Relaxed point defects in La4Bi2O9 (P1)

Each is one defect in a periodic cell, named by the atoms that it adds and removes. Nearby atoms may have rearranged, and its site needn't be the most stable one. Unless it was free, the lattice is the bulk crystal's, which may come from another functional.

Mn in place of one Bi atom (Bi7La16MnO36, charge +4, atomic moments summing to 1.8 μB), loosely relaxed in r2SCAN:
60
Lattice="5.2116 -2.9928 8.7856 -6.417 -2.8743 8.8756 0.3817 -11.6773 0.1182" pbc="T T T"
O -0.926 -4.423 1.65
O -0.807 -10.252 1.883
La 0.328 -8.643 3.138
La 0.138 -2.883 3.122
O -0.587 -12.598 4.398
O -0.968 -7.028 4.372
O 0.656 -3.988 5.119
O 2.262 -8.885 5.437
La -0.271 -5.886 6.358
La -0.158 -11.858 6.538
Bi 2.179 -3.157 6.527
Bi -3.429 -8.913 6.601
Bi -3.529 -3.09 6.64
Mn 2.524 -8.869 7.014
O 3.864 -10.105 7.404
O 3.803 -7.666 7.42
O 3.973 -4.551 7.383
O -1.9 -4.463 7.359
O -4.448 -13.162 7.53
O -1.64 -10.367 7.499
O -1.615 -13.301 7.628
O -4.694 -7.313 7.637
O 4.277 -13.077 7.682
O 1.431 -10.114 7.718
O 1.389 -7.635 7.7
O -1.618 -7.312 7.713
O 1.333 -13.237 7.767
O 1.143 -4.472 7.887
O -4.517 -10.176 7.965
O -4.633 -4.28 8.002
La -0.437 -8.842 8.902
La -0.607 -3.016 8.856
La 2.895 -11.777 9.029
La -3.083 -5.942 9.014
La 2.754 -5.919 9.022
La -2.961 -11.733 9.054
O -1.685 -4.481 10.333
O 4.114 -4.401 10.293
O -1.621 -10.275 10.391
O 4.321 -10.306 10.368
O -1.409 -13.283 10.638
O -1.585 -7.473 10.681
O -4.277 -10.868 10.983
O 1.571 -10.764 10.959
O 1.485 -5.101 10.978
O -4.285 -5.156 11.111
Bi 2.993 -9.2 11.626
Bi -2.599 -15.07 11.722
Bi 3.223 -14.991 11.688
Bi -2.811 -9.101 11.685
La -0.338 -11.651 12.008
La -0.428 -5.856 11.967
O -1.426 -9.76 13.147
O -1.288 -15.786 13.238
O 0.392 -7.046 13.909
O 0.296 -12.749 13.957
La -0.731 -14.597 15.192
La -0.837 -8.763 15.176
La -0.871 -17.491 17.696
La -1.012 -11.716 17.707

Mn in place of one Bi atom (Bi7La16MnO36, charge +2, atomic moments summing to 1.9 μB), loosely relaxed in r2SCAN:
60
Lattice="5.2116 -2.9928 8.7856 -6.417 -2.8743 8.8756 0.3817 -11.6773 0.1182" pbc="T T T"
O -1.058 -1.453 1.52
O -0.805 -10.32 1.832
O -0.83 -4.416 1.866
La 0.269 -8.767 3.22
La 0.163 -2.816 3.174
O -0.985 -6.972 4.366
O -0.808 -12.868 4.452
O 0.721 -3.993 5.008
O 0.819 -9.846 5.184
La -0.192 -5.851 6.321
La -0.097 -11.687 6.449
Bi 2.307 -3.076 6.498
Bi 2.421 -8.959 6.574
Bi -3.359 -8.894 6.561
Bi -3.556 -3.031 6.571
O 4.147 -10.335 7.447
O 3.996 -4.477 7.389
O -1.725 -10.278 7.464
O -1.75 -4.465 7.46
O 1.388 -13.227 7.635
O 4.271 -13.209 7.631
O -4.448 -13.123 7.59
O 1.212 -7.375 7.612
O 4.118 -7.366 7.624
O -4.579 -7.308 7.643
O -1.701 -7.322 7.584
O -1.515 -13.147 7.898
O -4.486 -10.149 7.93
O 1.229 -4.354 7.859
O 1.36 -10.223 7.967
O -4.574 -4.308 7.972
La -0.531 -2.972 8.746
La -0.427 -8.792 8.814
La -2.987 -5.944 8.849
La 2.779 -5.942 8.939
La 2.938 -11.782 9.007
La -3.009 -11.686 8.996
O 4.273 -10.283 10.347
O -1.52 -10.334 10.381
O -1.658 -4.464 10.378
O -1.594 -7.435 10.579
O -1.79 -13.619 11.025
O 1.478 -5.143 11.006
O -4.176 -10.898 11.117
O 1.646 -10.999 11.178
O -4.149 -4.103 11.281
Mn -2.218 -15.188 11.594
Bi 2.989 -9.22 11.624
Bi 3.195 -15.067 11.675
Bi -2.798 -9.233 11.675
La -0.408 -5.961 11.959
La -0.317 -11.726 12.06
O -1.475 -15.665 13.044
O -1.471 -9.953 13.192
O 0.313 -12.868 13.902
O 0.117 -6.914 13.944
La -0.725 -14.566 15.236
La -0.855 -8.788 15.227
La -0.815 -17.503 17.724
La -1.016 -11.694 17.695

Mn in place of one Bi atom (Bi7La16MnO36, atomic moments summing to 3.7 μB), loosely relaxed in r2SCAN:
60
Lattice="5.2116 -2.9928 8.7856 -6.417 -2.8743 8.8756 0.3817 -11.6773 0.1182" pbc="T T T"
O -0.826 -10.172 1.768
O -0.84 -4.376 1.751
Bi -1.645 -11.637 3.234
La 0.174 -8.542 3.203
La 0.221 -2.853 3.182
O -0.991 -6.804 4.387
O -0.532 -10.298 4.535
O -0.635 -13.019 4.57
O 0.855 -4.061 5.095
La -0.193 -5.829 6.406
La -0.14 -11.615 6.504
Bi 2.274 -3.092 6.562
Bi -3.527 -2.986 6.57
Bi -3.246 -8.86 6.672
Mn 2.695 -8.783 7.276
O 1.402 -7.434 7.331
O 4.104 -10.126 7.41
O 4.016 -4.46 7.394
O -1.841 -4.359 7.402
O -1.658 -10.209 7.609
O 4.032 -7.464 7.588
O 1.399 -13.153 7.705
O -4.427 -13.079 7.717
O -1.56 -13.096 7.72
O 4.322 -13.086 7.657
O 1.426 -10.088 7.742
O -4.569 -7.237 7.704
O -1.57 -7.22 7.79
O -4.42 -10.095 8.028
O 1.222 -4.336 7.997
O -4.614 -4.22 7.962
La 5.569 -14.596 8.864
La -0.218 -14.531 8.887
La 2.923 -11.678 8.933
La -6.119 -8.653 8.931
La -0.248 -8.623 9.028
La 2.764 -5.974 9.021
La -3.031 -5.814 9.02
La -2.868 -11.669 9.116
O 4.287 -10.182 10.346
O 1.092 -6.987 10.353
O -1.501 -4.424 10.375
O 4.022 -4.342 10.428
O -1.514 -10.18 10.477
O -1.259 -13.22 10.706
O -1.921 -7.421 10.747
O 1.621 -10.725 10.964
O -4.24 -4.923 11.111
O -4.148 -11.006 11.187
Bi 2.965 -9.004 11.582
Bi -2.382 -15.023 11.815
Bi -2.859 -9.226 11.798
La -0.428 -6.122 11.891
La -0.209 -11.61 12.056
O -1.1 -15.825 13.302
O -1.461 -9.911 13.262
O 0.224 -7.107 13.854
O 0.493 -12.786 13.957
La -0.808 -8.734 15.226
La -0.614 -14.556 15.266

Mn in place of one Bi atom (Bi7La16MnO36, charge -2, atomic moments summing to 2.5 μB), loosely relaxed in r2SCAN:
60
Lattice="5.2116 -2.9928 8.7856 -6.417 -2.8743 8.8756 0.3817 -11.6773 0.1182" pbc="T T T"
O -0.815 -7.274 1.568
O -0.777 -4.386 1.732
O -0.771 -10.213 1.782
Bi -1.712 -11.646 3.182
La 0.203 -8.586 3.245
La 0.211 -2.848 3.182
O -0.957 -6.784 4.343
O -0.713 -13.005 4.536
O -0.736 -10.27 4.558
O 0.827 -4.06 5.093
La -0.197 -5.842 6.398
La -0.146 -11.62 6.475
Bi -3.555 -2.989 6.536
Bi 2.253 -3.07 6.554
Bi -3.246 -8.886 6.663
O 4.088 -10.145 7.426
Mn 2.664 -8.789 7.358
O 1.358 -7.419 7.394
O 4.013 -4.453 7.377
O -1.851 -4.383 7.366
O 4.042 -7.435 7.492
O -4.461 -13.078 7.64
O 4.292 -13.097 7.639
O -1.665 -10.224 7.607
O 1.384 -13.175 7.713
O -1.57 -13.107 7.711
O 1.364 -10.136 7.68
O -4.568 -7.248 7.662
O -1.576 -7.249 7.771
O -4.624 -4.223 7.948
O -4.433 -10.108 8.014
O 1.219 -4.344 7.98
La -0.244 -14.56 8.908
La 2.897 -11.644 8.902
La -6.166 -8.654 8.875
La -0.212 -8.626 9.001
La 2.745 -6.019 8.988
La -3.031 -5.818 9.01
La -2.873 -11.691 9.085
O -1.473 -4.497 10.317
O -1.515 -10.196 10.442
O 1.061 -6.92 10.386
O 4.023 -4.356 10.399
O -1.148 -13.174 10.691
O -1.958 -7.457 10.714
O 1.66 -10.794 10.939
O -4.254 -5.059 11.096
O -4.11 -11.105 11.188
Bi 3.012 -9.03 11.465
Bi -2.551 -14.982 11.742
Bi -2.87 -9.252 11.751
La -0.503 -6.079 11.865
La -0.196 -11.615 12.041
O -1.105 -15.752 13.171
O -1.413 -9.831 13.197
O 0.18 -7.043 13.872
O 0.475 -12.793 13.956
La -0.698 -14.55 15.185
La -0.827 -8.74 15.216
La -0.856 -17.471 17.71

Mn in place of one Bi atom (Bi7La16MnO36, charge -1, atomic moments summing to 3 μB), loosely relaxed in r2SCAN:
60
Lattice="5.2116 -2.9928 8.7856 -6.417 -2.8743 8.8756 0.3817 -11.6773 0.1182" pbc="T T T"
O -0.837 -7.249 1.581
O -0.796 -4.378 1.744
O -0.784 -10.197 1.793
Bi -1.655 -11.649 3.216
La 0.207 -8.56 3.247
La 0.226 -2.855 3.18
O -0.98 -6.78 4.366
O -0.619 -13.008 4.556
O -0.623 -10.284 4.557
O 0.864 -4.07 5.088
La -0.18 -5.841 6.405
La -0.14 -11.597 6.506
Bi 2.276 -3.089 6.562
Bi -3.537 -2.983 6.578
Bi -3.243 -8.861 6.676
O 4.095 -10.142 7.425
Mn 2.67 -8.78 7.36
O 1.362 -7.413 7.412
O -1.836 -4.371 7.402
O 4.009 -4.448 7.388
O 4.046 -7.426 7.502
O -1.668 -10.201 7.617
O 1.397 -13.16 7.703
O -4.434 -13.078 7.72
O -1.558 -13.095 7.733
O 4.312 -13.092 7.664
O 1.375 -10.126 7.694
O -4.561 -7.234 7.695
O -1.573 -7.233 7.784
O -4.426 -10.088 8.03
O 1.226 -4.334 7.989
O -4.609 -4.217 7.98
La 5.556 -14.6 8.871
La -0.212 -14.539 8.878
La 2.912 -11.643 8.917
La -6.174 -8.639 8.894
La -0.201 -8.614 9.012
La 2.75 -6.019 9.001
La -3.031 -5.826 9.015
La -2.87 -11.663 9.114
O 1.049 -6.899 10.398
O -1.518 -4.415 10.374
O 4.03 -4.361 10.42
O -1.492 -10.185 10.465
O -1.244 -13.226 10.707
O -1.958 -7.425 10.747
O 1.656 -10.798 10.961
O -4.234 -4.931 11.118
O -4.105 -11.061 11.205
Bi 2.997 -9.032 11.5
Bi -2.402 -15.001 11.801
Bi -2.84 -9.243 11.791
La -0.474 -6.109 11.908
La -0.19 -11.618 12.054
O -1.366 -9.849 13.214
O -1.137 -15.79 13.303
O 0.201 -7.048 13.89
O 0.48 -12.793 13.959
La -0.822 -8.742 15.233
La -0.639 -14.536 15.285

Mn in place of one Bi atom (Bi7La16MnO36, charge +1, atomic moments summing to 2.9 μB), loosely relaxed in r2SCAN:
60
Lattice="5.2116 -2.9928 8.7856 -6.417 -2.8743 8.8756 0.3817 -11.6773 0.1182" pbc="T T T"
O -0.803 -7.348 1.585
O -0.934 -4.445 1.661
O -0.582 -10.353 2.05
La 0.135 -2.914 3.127
La 0.511 -8.719 3.346
O -0.541 -12.62 4.413
O -0.879 -7.026 4.393
O 0.734 -4.03 5.084
O 1.567 -9.3 5.526
La -0.233 -5.873 6.391
La -0.022 -11.645 6.523
Bi 2.238 -3.116 6.536
Bi -3.574 -3.023 6.498
Bi -3.446 -8.861 6.581
Mn 2.378 -8.889 7.085
O -1.682 -10.241 7.404
O 3.901 -10.243 7.37
O 3.755 -7.618 7.397
O 3.959 -4.522 7.411
O -1.851 -4.421 7.392
O -4.442 -13.113 7.609
O -4.734 -7.268 7.605
O -1.764 -7.276 7.629
O 1.395 -13.175 7.691
O -1.485 -13.085 7.653
O 1.218 -7.476 7.659
O 4.285 -13.166 7.763
O 1.173 -4.376 7.913
O -4.622 -4.255 7.915
O -4.506 -10.114 7.978
O 1.354 -10.136 8.036
La 5.304 -8.813 8.717
La -0.489 -8.73 8.837
La -0.64 -2.915 8.759
La -6.009 -14.522 8.96
La 2.918 -11.752 9.035
La -2.906 -11.701 8.978
La -3.108 -5.861 8.955
La 2.724 -5.937 8.991
O -1.532 -10.251 10.349
O -1.717 -4.401 10.319
O 4.131 -4.449 10.288
O -1.592 -7.414 10.632
O -1.424 -13.265 10.652
O 1.53 -5.174 11.045
O -4.107 -10.957 11.094
O 1.715 -10.992 11.144
O -4.339 -5.091 11.065
Bi 3.073 -9.302 11.635
Bi -2.795 -9.142 11.631
Bi -2.633 -15.004 11.71
Bi 3.308 -14.988 11.697
La -0.336 -11.689 12.013
La -0.467 -5.819 11.952
O -1.461 -9.824 13.12
O -1.377 -15.738 13.253
O 0.087 -6.976 13.898
O 0.248 -12.806 13.952
La -0.909 -8.726 15.144
La -0.782 -14.58 15.242

Mn in place of one Bi atom (Bi7La16MnO36, charge +3, atomic moments summing to 2.8 μB), loosely relaxed in r2SCAN:
60
Lattice="5.2116 -2.9928 8.7856 -6.417 -2.8743 8.8756 0.3817 -11.6773 0.1182" pbc="T T T"
O -1.075 -1.423 1.542
O -0.754 -4.347 1.78
O -0.781 -10.289 1.867
La 0.331 -8.729 3.196
La 0.187 -2.763 3.175
O -0.957 -7.002 4.359
O -0.752 -12.767 4.461
O 0.718 -3.946 5.027
O 1.073 -9.766 5.217
La -0.184 -5.848 6.317
La -0.067 -11.717 6.506
Bi -3.371 -8.902 6.544
Bi 2.309 -3.093 6.525
Bi -3.552 -3.033 6.552
Bi 2.472 -8.944 6.715
O -1.71 -10.281 7.439
O 4.112 -10.318 7.422
O -1.747 -4.47 7.447
O 4.016 -4.514 7.427
O 4.017 -7.48 7.541
O -4.433 -13.128 7.573
O 1.215 -7.383 7.635
O -4.615 -7.305 7.626
O -1.708 -7.317 7.57
O 1.401 -13.239 7.679
O 4.296 -13.208 7.662
O -1.477 -13.139 7.882
O -4.495 -10.159 7.915
O 1.229 -4.377 7.871
O -4.574 -4.312 7.941
O 1.368 -10.219 8.041
La -0.456 -8.785 8.826
La -2.995 -5.937 8.824
La -0.541 -3.007 8.754
La -6.185 -8.705 8.935
La -5.999 -14.519 8.96
La 2.949 -11.819 9.043
La -2.996 -11.689 8.986
La 2.792 -5.92 8.988
O 4.303 -10.286 10.333
O -1.515 -10.338 10.382
O -1.728 -4.459 10.378
O -1.609 -7.428 10.58
O -1.811 -13.59 11.012
O -4.216 -10.811 11.033
O 1.462 -5.097 10.997
O 1.683 -10.998 11.225
O -4.218 -3.996 11.294
Mn -2.254 -15.143 11.594
Bi 3.006 -9.257 11.627
Bi 3.205 -15.015 11.697
Bi -2.775 -9.215 11.67
La -0.427 -5.923 11.947
La -0.318 -11.721 12.075
O -1.496 -15.633 13.037
O -1.471 -9.962 13.193
O 0.322 -12.887 13.897
O 0.103 -6.911 13.93
La -0.727 -14.587 15.216
La -0.856 -8.771 15.197
